Relaxed point defects in Bi2Ge2O7 (Fd-3m)

Each is one defect in a periodic cell, named by the atoms that it adds and removes. Nearby atoms may have rearranged, and its site needn't be the most stable one. Unless it was free, the lattice is the bulk crystal's, which may come from another functional.

One O vacancy (Bi16Ge16O55, charge +2), loosely relaxed in r2SCAN:
87
Lattice="0 10.1595 0 -10.1595 0 0 0 0 10.1595" pbc="T T T"
Ge -0.004 10.14 0.007
Bi -2.321 2.449 0.084
Bi -7.423 7.527 0.188
O -6.318 3.79 0.649
O -1.229 8.847 0.725
O -0.703 1.301 1.233
O -5.772 6.393 1.23
O -6.882 1.324 1.332
O -8.846 3.269 1.342
O -3.876 4.352 1.317
O -1.824 6.347 1.29
O -3.788 8.35 1.295
O -8.901 9.429 1.293
O -3.989 1.463 1.379
O -8.755 6.167 1.462
O -1.31 3.764 1.804
O -6.377 8.868 1.819
Bi -5.257 2.757 2.323
Bi -0.09 7.692 2.405
Ge -0.022 2.527 2.528
Ge -2.509 5.063 2.542
Ge -5.068 7.645 2.518
Ge -7.614 10.157 2.544
Bi -2.773 0.004 2.692
Bi -7.868 4.876 2.783
O -8.921 1.25 3.245
O -3.862 6.306 3.236
O -1.254 1.802 3.829
O -9.539 3.847 3.777
O -3.238 3.834 3.849
O -1.289 5.83 3.832
O -6.305 6.939 3.832
O -8.363 8.893 3.831
O -4.357 8.922 3.776
O -1.28 8.929 3.819
O -6.38 0.678 3.875
O -3.79 1.234 4.378
O -8.836 6.277 4.359
Bi -5.076 5.161 4.699
Bi -10.042 0.145 4.91
Bi -7.161 2.514 5.149
Ge -2.558 2.52 5.101
Ge -0.032 5.102 5.097
Ge -7.636 7.621 5.082
Ge -5.063 10.122 5.098
Bi -2.349 7.608 5.249
O -1.253 3.795 5.824
O -6.322 8.854 5.828
O -8.626 1.479 6.129
O -3.996 6.179 6.103
O -5.755 1.305 6.315
O -0.704 6.398 6.319
O -1.805 1.276 6.372
O -3.802 3.243 6.389
O -8.917 4.369 6.361
O -6.893 6.333 6.351
O -8.862 8.324 6.385
O -3.816 9.419 6.369
O -1.297 8.845 6.928
O -6.402 3.733 6.954
Bi -10.119 2.665 7.428
Bi -5.193 7.607 7.453
Bi -2.781 4.955 7.639
Ge -7.619 5.072 7.622
Ge -10.156 7.62 7.638
Ge -2.514 10.153 7.627
Ge -5.077 2.532 7.664
Bi -7.829 10.084 7.73
O -3.835 1.238 8.348
O -8.917 6.316 8.346
O -1.264 3.813 8.832
O -1.291 0.707 8.935
O -6.325 1.779 8.92
O -8.374 3.808 8.905
O -4.357 3.843 8.858
O -6.358 5.811 8.894
O -1.227 6.899 8.926
O -9.454 8.925 8.857
O -6.385 8.872 8.868
O -3.26 8.908 8.919
O -3.774 6.318 9.434
O -8.858 1.227 9.465
Bi -5.001 0.053 9.996
Bi -10.136 5.194 10.005
Ge -7.645 2.524 10.148
Ge -5.058 5.111 10.144
Ge -2.55 7.622 10.15

One O vacancy (Bi16Ge16O55, charge +1, atomic moments summing to 0.7 μB), loosely relaxed in r2SCAN:
87
Lattice="0 10.1595 0 -10.1595 0 0 0 0 10.1595" pbc="T T T"
Ge -7.643 2.527 -0.001
Ge -0.006 10.143 0.008
Bi -2.315 2.458 0.099
Bi -7.414 7.549 0.162
O -6.327 3.796 0.679
O -1.235 8.85 0.724
O -0.7 1.302 1.239
O -5.779 6.387 1.237
O -6.892 1.317 1.328
O -3.92 1.42 1.336
O -8.851 3.261 1.335
O -3.866 4.353 1.313
O -1.826 6.351 1.296
O -3.793 8.338 1.299
O -8.905 9.431 1.292
O -8.765 6.223 1.388
O -1.307 3.765 1.824
O -6.381 8.86 1.831
Bi -5.236 2.736 2.367
Bi -0.084 7.682 2.383
Ge -0.011 2.533 2.542
Ge -2.517 5.065 2.541
Ge -5.074 7.633 2.532
Ge -7.611 10.158 2.54
Bi -7.82 4.904 2.749
Bi -2.771 10.149 2.686
O -3.863 6.3 3.244
O -8.92 1.243 3.251
O -1.254 1.806 3.831
O -9.496 3.834 3.789
O -3.248 3.826 3.844
O -1.289 5.809 3.833
O -6.321 6.915 3.826
O -8.352 8.898 3.834
O -4.372 8.92 3.779
O -1.266 8.917 3.796
O -6.378 0.693 3.865
O -3.79 1.233 4.382
O -8.839 6.281 4.368
Bi -5.07 5.127 4.74
Bi -10.042 0.115 4.909
Bi -7.221 2.527 5.136
Ge -2.557 2.52 5.098
Ge -0.016 5.092 5.089
Ge -7.641 7.613 5.082
Ge -5.071 10.134 5.095
Bi -2.338 7.591 5.237
O -1.248 3.788 5.811
O -6.322 8.851 5.81
O -3.941 6.23 6.146
O -8.677 1.447 6.152
O -5.771 1.309 6.311
O -0.702 6.391 6.317
O -1.813 1.277 6.379
O -3.804 3.246 6.382
O -8.916 4.363 6.368
O -6.902 6.342 6.36
O -8.872 8.33 6.381
O -3.826 9.424 6.371
O -6.397 3.748 6.94
O -1.306 8.843 6.928
Bi -10.158 2.652 7.421
Bi -5.189 7.627 7.437
Ge -5.082 2.534 7.649
Ge -7.616 5.072 7.624
Ge 0 7.622 7.635
Ge -2.52 10.152 7.627
Bi -2.786 4.979 7.673
Bi -7.84 10.105 7.743
O -3.842 1.236 8.342
O -8.921 6.319 8.342
O -1.259 3.826 8.824
O -6.369 8.902 8.844
O -1.296 0.706 8.937
O -6.331 1.796 8.917
O -8.361 3.814 8.912
O -4.375 3.842 8.859
O -6.364 5.803 8.904
O -1.236 6.899 8.921
O -9.46 8.926 8.857
O -3.26 8.907 8.923
O -3.774 6.31 9.447
O -8.859 1.227 9.466
Bi -4.983 0.061 10.001
Bi -10.111 5.189 9.998
Ge -5.068 5.101 10.153
Ge -2.551 7.618 10.154

One Bi vacancy (Bi15Ge16O56, charge -3), loosely relaxed in r2SCAN:
87
Lattice="0 10.1595 0 -10.1595 0 0 0 0 10.1595" pbc="T T T"
Ge -10.158 0.001 0
Bi -5.078 0.002 0.003
Ge -7.609 2.55 0.049
Bi -2.515 2.513 0.004
Bi -10.158 5.073 0.004
Ge -5.079 5.08 0
O -6.33 3.83 0.709
O -1.263 8.894 0.738
O -6.918 1.249 1.248
O -8.912 3.241 1.247
O -1.788 6.349 1.248
O -3.809 8.37 1.248
O -3.846 1.322 1.325
O -0.735 1.268 1.264
O -3.809 4.363 1.285
O -8.836 6.315 1.322
O -5.796 6.35 1.285
O -8.893 9.424 1.265
O -1.246 3.81 1.791
O -6.348 8.914 1.79
Ge -2.52 5.079 2.519
Ge -5.08 7.64 2.519
Bi -0.001 7.644 2.524
Bi -2.531 10.157 2.533
Ge -7.608 0.051 2.55
Ge -10.108 2.549 2.551
Bi -4.944 2.762 2.756
Bi -7.397 5.219 2.757
O -8.911 1.247 3.237
O -3.73 6.429 3.151
O -3.151 3.732 3.731
O -6.425 7.009 3.732
O -6.33 0.71 3.83
O -1.247 1.789 3.81
O -9.449 3.827 3.83
O -1.285 5.795 3.81
O -8.37 8.912 3.809
O -4.361 8.876 3.807
O -1.329 8.83 3.858
O -6.054 4.108 4.096
O -3.808 1.283 4.363
O -8.875 6.35 4.362
Bi -2.758 7.389 4.945
Ge -5.078 0 5.079
Ge -2.52 2.522 5.08
Ge 0.001 5.08 5.079
Ge -7.639 7.638 5.08
Bi -0.002 10.158 5.08
Bi -7.395 2.769 5.213
O -1.282 3.81 5.798
O -6.349 8.877 5.797
O -4.1 6.053 6.062
O -8.83 1.332 6.3
O -8.874 4.365 6.35
O -0.708 6.332 6.329
O -8.911 8.371 6.35
O -3.828 9.45 6.331
O -1.788 1.248 6.351
O -5.795 1.284 6.351
O -3.73 3.153 6.428
O -7.004 6.429 6.427
O -1.245 8.914 6.922
O -6.427 3.733 7.008
Bi -2.761 4.945 7.406
Bi -5.208 7.399 7.398
Bi -7.63 0.007 7.628
Bi -10.158 2.527 7.633
Ge -5.077 2.522 7.639
Ge -7.637 5.081 7.638
Ge -0.05 7.61 7.61
Ge -2.55 10.109 7.609
O -3.809 1.247 8.369
O -8.91 6.351 8.369
O -1.323 3.844 8.84
O -6.31 8.837 8.833
O -1.266 0.737 8.895
O -6.349 1.789 8.91
O -8.37 3.811 8.911
O -4.363 3.811 8.874
O -6.349 5.798 8.875
O -1.248 6.918 8.909
O -9.422 8.893 8.895
O -3.24 8.911 8.911
O -8.894 1.266 9.42
O -3.829 6.33 9.45
Ge -2.547 7.61 10.109
Bi -7.645 7.639 10.151

One Bi vacancy (Bi15Ge16O56, charge -2, atomic moments summing to 0.9 μB), loosely relaxed in r2SCAN:
87
Lattice="0 10.1595 0 -10.1595 0 0 0 0 10.1595" pbc="T T T"
Bi -5.089 0.004 0.009
Ge -7.612 2.547 0.043
Bi -10.153 5.065 0.008
Ge -5.084 5.075 0.003
O -6.336 3.821 0.697
O -1.271 8.885 0.741
O -6.926 1.241 1.242
O -8.918 3.233 1.242
O -1.792 6.34 1.248
O -3.819 8.367 1.248
O -0.754 1.26 1.258
O -3.822 4.355 1.296
O -8.798 6.296 1.349
O -5.805 6.339 1.294
O -8.901 9.405 1.26
O -3.863 1.364 1.351
O -1.245 3.805 1.788
O -6.353 8.914 1.789
Ge -7.615 0.049 2.549
Ge -10.11 2.543 2.549
Ge -2.523 5.075 2.515
Ge -5.084 7.636 2.515
Bi -0.006 7.642 2.511
Bi -2.534 10.157 2.533
Bi -4.936 2.757 2.745
Bi -7.413 5.227 2.755
O -8.935 1.224 3.221
O -3.735 6.424 3.153
O -3.152 3.718 3.726
O -6.44 7.009 3.726
O -6.354 0.73 3.836
O -1.249 1.773 3.814
O -9.429 3.805 3.834
O -1.286 5.784 3.81
O -8.386 8.911 3.814
O -4.372 8.876 3.808
O -1.276 8.882 3.873
O -6 4.163 4.243
O -3.823 1.285 4.349
O -8.87 6.334 4.35
Bi -2.758 7.39 4.937
Bi -10.136 0.017 5.058
Ge -5.091 0.001 5.073
Ge -2.523 2.512 5.083
Ge -10.157 5.069 5.072
Ge -7.648 7.637 5.083
Bi -7.319 2.834 5.271
O -1.266 3.791 5.802
O -6.365 8.89 5.801
O -8.69 1.469 6.15
O -4.077 6.081 6.079
O -1.795 1.239 6.347
O -5.807 1.322 6.33
O -8.838 4.35 6.331
O -0.701 6.312 6.331
O -8.921 8.364 6.346
O -3.848 9.458 6.333
O -3.726 3.149 6.435
O -7.01 6.434 6.435
O -1.255 8.904 6.919
O -6.427 3.732 7.043
Bi -2.758 4.944 7.412
Bi -5.215 7.41 7.402
Bi -7.658 0.005 7.628
Bi -0.001 2.51 7.612
Ge -0.066 7.6 7.603
Ge -2.559 10.093 7.603
Ge -5.06 2.51 7.66
Ge -7.648 5.098 7.659
O -3.813 1.237 8.379
O -8.921 6.345 8.379
O -1.265 3.809 8.808
O -6.348 8.895 8.809
O -1.274 0.731 8.893
O -6.355 1.771 8.901
O -8.387 3.805 8.902
O -4.358 3.807 8.876
O -6.353 5.803 8.878
O -1.254 6.907 8.91
O -9.426 8.886 8.892
O -3.251 8.904 8.911
O -8.9 1.256 9.416
O -3.834 6.322 9.453
Ge -2.559 7.599 10.106
Bi -2.494 2.496 10.157
Bi -7.651 7.651 10.155
Ge -0.01 10.148 10.154

One Ge vacancy (Bi16Ge15O56, charge -4), loosely relaxed in r2SCAN:
87
Lattice="0 10.1595 0 -10.1595 0 0 0 0 10.1595" pbc="T T T"
Bi -2.36 2.365 0.004
Ge -5.079 5.08 0
Ge -2.552 7.607 0.016
Bi -7.793 7.797 0.003
O -6.349 3.809 0.721
O -1.379 8.783 0.857
O -1.846 6.284 1.242
O -3.876 8.312 1.241
O -6.903 1.253 1.254
O -3.808 1.261 1.258
O -8.906 3.256 1.255
O -3.85 4.358 1.314
O -8.896 6.349 1.257
O -5.8 6.309 1.315
O -0.851 1.376 1.379
O -8.782 9.307 1.378
O -1.24 3.875 1.849
O -6.283 8.918 1.849
Bi -2.369 0.002 2.375
Bi -0.004 7.787 2.365
Bi -5.027 2.549 2.543
Bi -7.61 5.138 2.55
Ge -2.531 5.079 2.531
Ge -5.079 7.628 2.532
Ge -0.014 2.553 2.555
Ge -7.605 10.145 2.553
O -8.905 1.253 3.255
O -3.8 6.358 3.283
O -6.349 0.721 3.809
O -9.438 3.81 3.81
O -6.352 3.806 3.81
O -3.284 3.803 3.801
O -6.356 6.875 3.801
O -1.258 8.898 3.813
O -1.24 1.847 3.875
O -1.314 5.801 3.851
O -4.357 8.845 3.85
O -8.311 8.919 3.876
O -3.849 1.314 4.357
O -8.845 6.309 4.358
Bi -2.549 7.609 5.025
Ge -5.078 0 5.079
Ge -2.53 2.532 5.08
Bi -7.608 2.551 5.14
Bi -5.073 5.077 5.078
Ge 0 5.08 5.081
Ge -7.626 7.627 5.08
Bi -10.15 10.155 5.079
O -1.313 3.851 5.803
O -6.307 8.845 5.802
O -1.846 1.242 6.286
O -8.897 1.26 6.346
O -5.8 1.315 6.309
O -8.843 4.359 6.309
O -3.806 6.353 6.349
O -8.918 8.312 6.284
O -3.809 9.439 6.35
O -3.801 3.285 6.359
O -6.874 6.358 6.359
O -0.72 6.351 6.35
O -6.358 3.801 6.877
O -1.252 8.907 6.905
Ge -2.552 0.015 7.606
Ge -5.078 2.532 7.628
Bi -2.552 5.028 7.618
Ge -7.626 5.081 7.627
Ge -10.143 7.607 7.607
Bi -5.138 7.609 7.607
Bi -7.79 0.006 7.794
Bi -0.004 2.368 7.783
O -3.875 1.241 8.31
O -8.918 6.284 8.31
O -1.376 0.853 8.782
O -4.358 3.851 8.845
O -6.307 5.801 8.845
O -9.305 8.783 8.783
O -6.283 1.848 8.918
O -1.259 3.81 8.901
O -8.311 3.878 8.919
O -1.251 6.905 8.906
O -6.348 8.899 8.901
O -3.254 8.908 8.906
O -8.783 1.38 9.303
O -3.808 6.35 9.439
Ge -7.606 2.553 10.144
Bi -10.151 5.078 10.155
Bi -5.073 10.157 10.156

One Ge vacancy (Bi16Ge15O56, charge -3, atomic moments summing to 0.9 μB), relaxed in r2SCAN:
87
Lattice="0 10.1595 0 -10.1595 0 0 0 0 10.1595" pbc="T T T"
Ge -7.599 2.519 0.029
Ge -5.041 5.015 0
Bi -8.592 8.944 0.004
Bi -2.428 2.56 0.085
Bi -5.085 9.939 0.176
O -6.375 3.842 0.709
O -8.627 6.933 0.716
O -1.225 8.632 0.801
O -6.889 1.231 1.304
O -3.723 1.156 1.315
O -0.754 1.449 1.28
O -8.868 3.266 1.26
O -3.842 4.292 1.297
O -5.698 6.282 1.326
O -1.943 6.278 1.291
O -3.867 8.312 1.267
O -1.311 3.836 1.859
O -6.318 8.956 1.935
O -9.123 9.556 1.934
Bi -7.459 5.34 2.209
Bi -2.041 10.156 2.268
Ge -0.012 2.613 2.529
Bi -0.163 7.266 2.454
Bi -5.001 2.424 2.649
Ge -2.594 5.029 2.552
Ge -5.077 7.629 2.57
Ge -7.569 0.056 2.725
O -3.857 6.312 3.305
O -8.819 1.404 3.372
O -6.43 3.989 3.572
O -6.264 0.788 3.848
O -1.249 1.819 3.816
O -9.483 3.831 3.816
O -3.313 3.778 3.83
O -1.315 5.742 3.802
O -6.392 6.885 3.781
O -1.105 8.666 3.787
O -4.372 8.845 3.868
O -8.186 9.026 4.063
O -3.818 1.296 4.376
O -8.897 6.345 4.357
Bi -7.813 2.772 4.969
Bi -5.053 5.054 5.048
Ge -2.484 2.469 5.086
Ge -0.019 5.084 5.055
Ge -7.615 7.58 5.099
Bi -9.987 9.974 5.094
Ge -5.034 10.158 5.078
Bi -2.703 7.787 5.156
O -1.306 3.825 5.768
O -6.297 8.88 5.837
O -8.965 8.235 6.241
O -8.687 1.188 6.313
O -5.726 1.282 6.348
O -8.855 4.361 6.266
O -0.804 6.281 6.314
O -3.795 9.458 6.326
O -1.83 1.248 6.359
O -3.783 3.265 6.357
O -6.869 6.35 6.361
O -3.869 6.344 6.459
O -1.397 8.809 6.817
O -6.319 3.808 6.858
Bi -7.22 0.133 7.493
Bi -2.417 4.926 7.484
Ge -0.074 7.553 7.496
Ge -2.622 0.031 7.644
Ge -7.606 5.027 7.567
Ge -5.034 2.567 7.654
Bi -10.153 2.029 7.938
Bi -5.25 7.388 7.905
O -8.96 6.254 8.168
O -3.92 1.218 8.324
O -9.712 9.014 8.444
O -6.286 5.678 8.824
O -1.484 0.784 8.9
O -6.328 1.897 8.869
O -8.311 3.849 8.894
O -4.307 3.808 8.89
O -1.046 3.772 8.88
O -1.258 6.818 8.874
O -3.267 8.857 8.934
O -6.621 8.634 9.21
O -8.696 1.214 9.439
O -3.848 6.344 9.466
Bi -9.864 5.219 9.912
Ge -2.529 7.567 10.154

One interstitial O atom (Bi16Ge16O57, charge -2), loosely relaxed in r2SCAN:
89
Lattice="0 10.1595 0 -10.1595 0 0 0 0 10.1595" pbc="T T T"
Ge -10.137 0.014 0.018
Bi -2.453 2.734 0.188
Bi -7.485 7.751 0.224
O -6.374 3.844 0.619
O -1.275 8.948 0.68
O -3.583 4.465 1.056
O -5.73 6.556 1.088
O -3.848 1.39 1.23
O -8.748 6.273 1.239
O -6.915 1.3 1.286
O -0.698 1.289 1.272
O -8.866 3.235 1.293
O -1.768 6.415 1.275
O -3.756 8.383 1.269
O -8.853 9.474 1.253
O -1.269 3.797 1.847
O -6.365 8.895 1.856
Bi -2.61 10.06 2.383
Bi -7.534 4.865 2.522
Ge -2.519 5.126 2.516
Ge -5.04 7.646 2.522
Ge -7.608 0.026 2.556
Ge -10.143 2.564 2.56
Bi -0.012 7.391 2.577
Bi -5.203 2.501 2.659
O -5.351 4.736 2.659
O -8.923 1.238 3.26
O -3.682 6.479 3.26
O -1.337 8.783 3.618
O -6.387 0.679 3.845
O -1.262 1.817 3.823
O -3.203 3.841 3.805
O -1.205 5.788 3.762
O -6.315 6.942 3.808
O -8.347 8.893 3.815
O -4.354 8.935 3.786
O -9.474 3.76 3.873
O -6.65 3.477 4.109
O -3.832 1.304 4.371
O -8.895 6.364 4.368
Bi -5.081 5.094 4.73
Bi -10.154 0.037 4.77
Ge -5.101 0.024 5.08
Ge -2.548 2.537 5.057
Ge -10.148 5.066 5.086
Ge -7.608 7.609 5.057
Bi -2.565 7.747 5.159
Bi -7.698 2.546 5.553
O -1.3 3.83 5.801
O -6.357 8.887 5.8
O -3.829 6.317 6.213
O -5.788 1.298 6.349
O -8.864 4.414 6.343
O -0.73 6.356 6.323
O -3.797 9.458 6.306
O -1.854 1.296 6.373
O -3.792 3.254 6.364
O -6.906 6.371 6.366
O -8.865 8.29 6.372
O -9.216 0.898 6.477
O -1.307 8.865 6.889
O -6.412 3.764 6.965
Bi -2.613 4.96 7.485
Ge -5.071 2.553 7.614
Ge -7.621 5.109 7.621
Bi -5.148 7.445 7.622
Ge -0.031 7.622 7.59
Bi -7.754 9.91 7.574
Ge -2.548 10.145 7.597
Bi -0.169 2.327 7.677
O -3.84 1.245 8.304
O -8.92 6.336 8.313
O -1.244 0.719 8.847
O -4.353 3.835 8.845
O -6.314 5.81 8.832
O -9.444 8.92 8.848
O -6.318 1.829 8.911
O -8.351 3.852 8.903
O -1.268 3.868 8.856
O -1.222 6.931 8.899
O -6.276 8.852 8.883
O -3.243 8.937 8.885
O -8.903 1.294 9.423
O -3.795 6.399 9.376
Bi -5.024 0.181 9.943
Bi -10.022 5.186 9.945
Ge -7.625 2.546 10.139
Ge -5.051 5.109 10.145
Ge -2.518 7.64 10.115

One interstitial O atom (Bi16Ge16O57, charge -1, atomic moments summing to 0.9 μB), loosely relaxed in r2SCAN:
89
Lattice="0 10.1595 0 -10.1595 0 0 0 0 10.1595" pbc="T T T"
Ge -10.14 0.005 0.01
Bi -2.492 2.741 0.198
Bi -7.488 7.735 0.235
O -6.402 3.855 0.607
O -1.279 8.933 0.683
O -3.658 4.461 1.118
O -5.735 6.497 1.141
O -3.834 1.332 1.242
O -8.794 6.277 1.242
O -8.85 9.466 1.241
O -6.913 1.296 1.283
O -0.707 1.285 1.263
O -8.876 3.226 1.284
O -1.787 6.398 1.274
O -3.762 8.361 1.274
O -1.289 3.791 1.846
O -6.367 8.884 1.856
Bi -2.571 10.03 2.364
Ge -7.621 0.019 2.541
Ge -10.157 2.549 2.547
Bi -7.639 4.836 2.473
Ge -2.515 5.12 2.536
Ge -5.045 7.654 2.54
Bi -0.013 7.405 2.596
Bi -5.18 2.377 2.679
O -5.392 4.687 2.696
O -8.926 1.236 3.246
O -3.72 6.441 3.26
O -1.293 8.819 3.68
O -6.364 0.679 3.816
O -1.252 1.822 3.825
O -9.468 3.782 3.834
O -3.2 3.849 3.821
O -1.209 5.795 3.766
O -6.299 6.95 3.827
O -8.341 8.902 3.811
O -4.345 8.932 3.793
O -6.566 3.55 4.034
O -3.839 1.309 4.375
O -8.893 6.365 4.361
Bi -10.132 0.073 4.809
Bi -5.061 5.149 4.797
Ge -5.094 0.011 5.088
Ge -2.54 2.544 5.056
Ge -10.149 5.074 5.082
Ge -7.604 7.614 5.052
Bi -2.541 7.772 5.187
Bi -7.658 2.59 5.481
O -1.283 3.83 5.798
O -6.362 8.903 5.8
O -3.81 6.339 6.245
O -5.797 1.301 6.341
O -8.86 4.401 6.328
O -0.725 6.361 6.322
O -3.792 9.462 6.312
O -9.066 1.06 6.419
O -1.84 1.291 6.365
O -3.785 3.254 6.37
O -6.908 6.374 6.364
O -8.87 8.31 6.362
O -1.305 8.87 6.891
O -6.406 3.77 6.96
Bi -2.599 4.949 7.474
Ge -5.07 2.553 7.609
Ge -7.625 5.108 7.616
Bi -5.142 7.45 7.64
Ge -0.025 7.628 7.586
Bi -7.743 9.921 7.568
Ge -2.543 10.153 7.602
Bi -0.151 2.334 7.701
O -3.84 1.245 8.296
O -8.925 6.336 8.298
O -1.245 0.706 8.849
O -6.322 5.814 8.833
O -9.452 8.918 8.843
O -6.319 1.83 8.9
O -8.359 3.844 8.882
O -4.355 3.831 8.852
O -1.289 3.841 8.874
O -1.231 6.927 8.892
O -6.303 8.845 8.894
O -3.25 8.928 8.883
O -8.905 1.29 9.424
O -3.81 6.389 9.384
Bi -5.019 0.169 9.937
Bi -10.057 5.209 9.93
Ge -7.623 2.545 10.123
Ge -5.074 5.097 10.125
Ge -2.53 7.626 10.117

One interstitial Bi atom (Bi17Ge16O56, charge +5), loosely relaxed in r2SCAN:
89
Lattice="0 10.1595 0 -10.1595 0 0 0 0 10.1595" pbc="T T T"
Ge -0.119 0.161 0.065
Ge -5.002 5.044 0.055
Bi -0.015 4.973 0.123
O -6.326 3.766 0.728
O -1.363 8.965 0.666
O -4.037 0.964 0.989
O -8.687 6.439 1.126
O -7.028 1.202 1.212
O -3.898 8.248 1.192
O -8.801 3.324 1.275
O -3.672 4.432 1.322
O -5.754 6.241 1.328
O -1.765 6.467 1.276
O -8.982 9.487 1.259
O -0.665 1.378 1.401
O -6.519 8.768 1.716
O -1.093 3.967 1.996
Bi -5.507 2.235 2.326
Bi -2.718 9.703 2.282
Bi -2.597 2.472 2.505
Bi -7.396 5.172 2.451
Ge -5.182 7.596 2.517
Ge -9.868 2.592 2.593
Ge -2.526 5.375 2.556
Ge -7.644 10.067 2.575
Bi -10.085 7.45 2.815
O -8.813 1.246 3.305
O -3.825 6.449 3.309
O -6.299 0.657 3.709
O -6.317 3.724 3.688
O -1.306 8.832 3.723
O -4.393 8.91 3.743
O -6.38 6.882 3.806
O -8.378 8.871 3.832
O -9.328 3.838 3.903
O -1.219 5.895 3.859
O -1.115 1.987 3.99
O -3.092 3.996 3.955
O -3.724 1.392 4.431
O -8.892 6.383 4.451
Ge -5.016 0.072 5.036
Bi -0.029 0.095 4.973
Bi -4.923 4.978 4.985
Ge -10.139 5.085 5.135
Ge -7.592 7.613 5.115
Bi -7.669 2.764 5.198
Bi -2.652 7.787 5.192
Ge -2.507 2.557 5.387
O -6.338 8.94 5.722
O -1.246 3.864 5.931
O -8.832 1.181 6.316
O -5.801 1.282 6.303
O -3.756 9.49 6.264
O -3.83 3.314 6.429
O -8.865 4.413 6.408
O -3.832 6.286 6.363
O -6.876 6.386 6.415
O -0.679 6.355 6.4
O -8.842 8.387 6.39
O -1.75 1.272 6.454
O -6.387 3.833 6.886
O -1.257 8.88 6.883
Bi -7.458 10.057 7.326
Ge -5.18 2.589 7.578
Bi -2.317 5.193 7.587
Ge -10.138 7.645 7.595
Ge -2.512 10.098 7.576
Bi -10.038 2.467 7.738
Ge -7.621 5.126 7.68
Bi -5.198 7.27 7.742
O -3.865 1.232 8.229
O -8.84 6.467 8.443
O -1.329 0.772 8.9
O -6.37 1.836 8.863
O -4.378 3.747 8.919
O -8.367 3.856 8.913
O -6.25 5.681 8.875
O -1.239 6.904 8.874
O -6.665 8.414 8.938
O -3.255 8.894 8.852
O -9.568 8.967 8.93
O -1.244 3.744 8.96
O -3.796 6.329 9.429
O -8.978 1.342 9.469
Bi -2.797 2.425 9.744
Bi -5.121 10.026 9.786
Ge -7.642 2.546 10.086
Ge -2.508 7.597 10.066
Bi -8.136 7.962 10.144

One interstitial Bi atom (Bi17Ge16O56, charge +3), loosely relaxed in r2SCAN:
89
Lattice="0 10.1595 0 -10.1595 0 0 0 0 10.1595" pbc="T T T"
Ge -0.007 0.058 0.058
Bi -0.105 4.979 0.131
Ge -5.022 5.074 0.058
O -6.313 3.76 0.705
O -1.322 8.928 0.702
O -4.06 1.02 1.009
O -7.013 1.213 1.215
O -3.868 8.226 1.214
O -8.786 3.321 1.265
O -8.983 6.259 1.281
O -5.796 6.305 1.308
O -1.76 6.453 1.264
O -8.934 9.444 1.308
O -0.628 1.378 1.378
O -3.701 4.452 1.375
O -6.365 8.875 1.796
O -1.093 3.987 2.002
Bi -5.512 2.309 2.315
Bi -2.766 9.726 2.309
Bi -2.584 2.493 2.495
Ge -9.85 2.571 2.569
Bi -7.563 5.19 2.605
Ge -2.51 5.389 2.57
Ge -5.167 7.603 2.559
Bi -10.048 7.667 2.622
Ge -7.637 10.072 2.561
O -8.787 1.264 3.319
O -3.817 6.452 3.318
O -6.341 3.71 3.706
O -1.371 8.901 3.706
O -6.312 0.701 3.757
O -6.357 6.903 3.835
O -8.336 8.882 3.836
O -4.378 8.926 3.76
O -9.307 3.859 3.859
O -1.221 5.934 3.858
O -1.093 2 3.988
O -3.081 3.988 3.985
O -8.859 6.381 4.4
O -3.704 1.378 4.453
Bi -0.102 0.133 4.975
Bi -4.947 4.979 4.974
Ge -5.023 0.058 5.073
Ge -10.126 5.115 5.114
Ge -7.598 7.639 5.113
Bi -7.579 2.633 5.192
Bi -2.466 7.677 5.189
Ge -2.511 2.569 5.392
O -6.323 8.919 5.781
O -1.224 3.86 5.935
O -8.986 1.293 6.246
O -3.787 6.254 6.246
O -5.799 1.306 6.307
O -3.774 9.443 6.307
O -8.858 4.403 6.381
O -6.869 6.377 6.379
O -0.679 6.382 6.382
O -8.862 8.37 6.377
O -1.761 1.263 6.455
O -3.818 3.32 6.454
O -6.36 3.835 6.906
O -1.247 8.881 6.906
Bi -5.169 7.489 7.51
Bi -7.725 10.068 7.483
Ge -5.17 2.559 7.602
Ge -7.599 5.114 7.643
Ge -10.126 7.644 7.641
Ge -2.523 10.072 7.604
Bi -10.052 2.605 7.68
Bi -2.455 5.188 7.662
O -3.868 1.213 8.224
O -8.864 6.378 8.368
O -6.591 8.647 8.636
O -1.321 0.703 8.926
O -6.364 1.794 8.877
O -1.37 3.711 8.901
O -8.338 3.836 8.882
O -4.381 3.758 8.926
O -6.323 5.782 8.918
O -1.244 6.903 8.882
O -9.458 8.917 8.919
O -3.288 8.876 8.876
O -8.935 1.309 9.444
O -3.774 6.306 9.442
Bi -2.774 2.315 9.724
Bi -5.278 9.966 9.973
Ge -7.637 2.56 10.072
Bi -7.749 7.513 10.06
Ge -2.522 7.602 10.071
